Relaxed crystal structures

V2CrNi (P42/mmc), relaxed in r2SCAN:
{"group": "P4_2/mmc", "cell": {"a": 4.607, "c": 4.665}, "sites": [["V", "4k", 0.2527, 0.5, 0.5], ["Cr", "2e", 0, 0, 0.25], ["Ni", "2c", 0, 0.5, 0]]}

V5MnNi2 (P-4m2), relaxed in r2SCAN:
{"group": "P-4m2", "cell": {"a": 4.614, "c": 4.667}, "sites": [["Mn", "1a", 0, 0, 0], ["V", "1d", 0, 0, 0.5], ["Ni", "2g", 0, 0.5, 0.7521], ["V", "4k", 0.2524, 0.5, 0.2471]]}

V5FeNi2 (P-4m2), relaxed in r2SCAN:
{"group": "P-4m2", "cell": {"a": 4.594, "c": 4.648}, "sites": [["Fe", "1a", 0, 0, 0], ["V", "1d", 0, 0, 0.5], ["Ni", "2g", 0, 0.5, 0.7497], ["V", "4k", 0.2528, 0.5, 0.2452]]}

V2CrNi (Ama2), relaxed in r2SCAN:
{"group": "Ama2", "cell": {"a": 4.624, "b": 6.523, "c": 6.559}, "sites": [["V", "4a", 0, 0, 0], ["V", "4b", 0.25, 0.1256, 0.3795], ["Cr", "4b", 0.25, 0.3729, 0.1309], ["Ni", "4b", 0.25, 0.2487, 0.7518]]}

V9Cr3Ni4 (P-42m), relaxed in r2SCAN:
{"group": "P-42m", "cell": {"a": 6.527, "c": 4.663}, "sites": [["Cr", "1a", 0, 0, 0], ["Cr", "1c", 0, 0, 0.5], ["Cr", "1d", 0.5, 0.5, 0], ["V", "1b", 0.5, 0.5, 0.5], ["Ni", "4n", 0.2499, 0.2499, 0.7498], ["V", "8o", 0.3754, 0.1239, 0.2488]]}

V8Cr4Ni3Si (Cmmm), relaxed in r2SCAN:
{"group": "Cmmm", "cell": {"a": 9.222, "b": 9.231, "c": 4.659}, "sites": [["Si", "2a", 0, 0, 0], ["Ni", "2b", 0.5, 0, 0], ["Ni", "4f", 0.25, 0.25, 0.5], ["V", "4h", 0.131, 0, 0.5], ["V", "4h", 0.3767, 0, 0.5], ["V", "8p", 0.2487, 0.1244, 0], ["Cr", "8n", 0, 0.249, 0.2505]]}

Ti3VNi2 (Fd-3m), relaxed in r2SCAN:
{"group": "Fd-3m", "origin": 2, "cell": {"a": 11.1}, "sites": [["Ti", "48f", 0.3156, 0.125, 0.125], ["Ni", "32e", 0.2912, 0.2912, 0.2912], ["V", "16d", 0.5, 0.5, 0.5]]}

V8Cr4CoNi3 (Cmmm), relaxed in r2SCAN:
{"group": "Cmmm", "cell": {"a": 9.19, "b": 9.222, "c": 4.658}, "sites": [["Co", "2a", 0, 0, 0], ["Ni", "2b", 0.5, 0, 0], ["Ni", "4f", 0.25, 0.25, 0.5], ["V", "4h", 0.1256, 0, 0.5], ["V", "4h", 0.3738, 0, 0.5], ["V", "8p", 0.2473, 0.1234, 0], ["Cr", "8n", 0, 0.2503, 0.2498]]}

V9Cr3Ni4 (P-42m), relaxed in PBEsol:
{"group": "P-42m", "cell": {"a": 6.468, "c": 4.571}, "sites": [["Cr", "1a", 0, 0, 0], ["Cr", "1c", 0, 0, 0.5], ["Cr", "1d", 0.5, 0.5, 0], ["V", "1b", 0.5, 0.5, 0.5], ["Ni", "4n", 0.251, 0.251, 0.7458], ["V", "8o", 0.3729, 0.123, 0.2467]]}

V9Cr3Ni4 (P42/mmc), relaxed in r2SCAN:
{"group": "P4_2/mmc", "cell": {"a": 9.23, "c": 4.661}, "sites": [["V", "2e", 0, 0, 0.25], ["Cr", "2f", 0.5, 0.5, 0.25], ["Cr", "4i", 0, 0.5, 0.2502], ["Ni", "4l", 0.2503, 0, 0.5], ["Ni", "4k", 0.2505, 0.5, 0.5], ["V", "8q", 0.2503, 0.126, 0], ["V", "8q", 0.2493, 0.3742, 0]]}

V9Cr3Ni4 (P4/mmm), relaxed in r2SCAN:
{"group": "P4/mmm", "cell": {"a": 2.969, "c": 23.004}, "sites": [["Cr", "1a", 0, 0, 0], ["Cr", "2h", 0.5, 0.5, 0.0641], ["V", "2g", 0, 0, 0.128], ["Ni", "2h", 0.5, 0.5, 0.1891], ["V", "2g", 0, 0, 0.2499], ["V", "2h", 0.5, 0.5, 0.3145], ["Ni", "2g", 0, 0, 0.3751], ["V", "2h", 0.5, 0.5, 0.4376], ["V", "1b", 0, 0, 0.5]]}
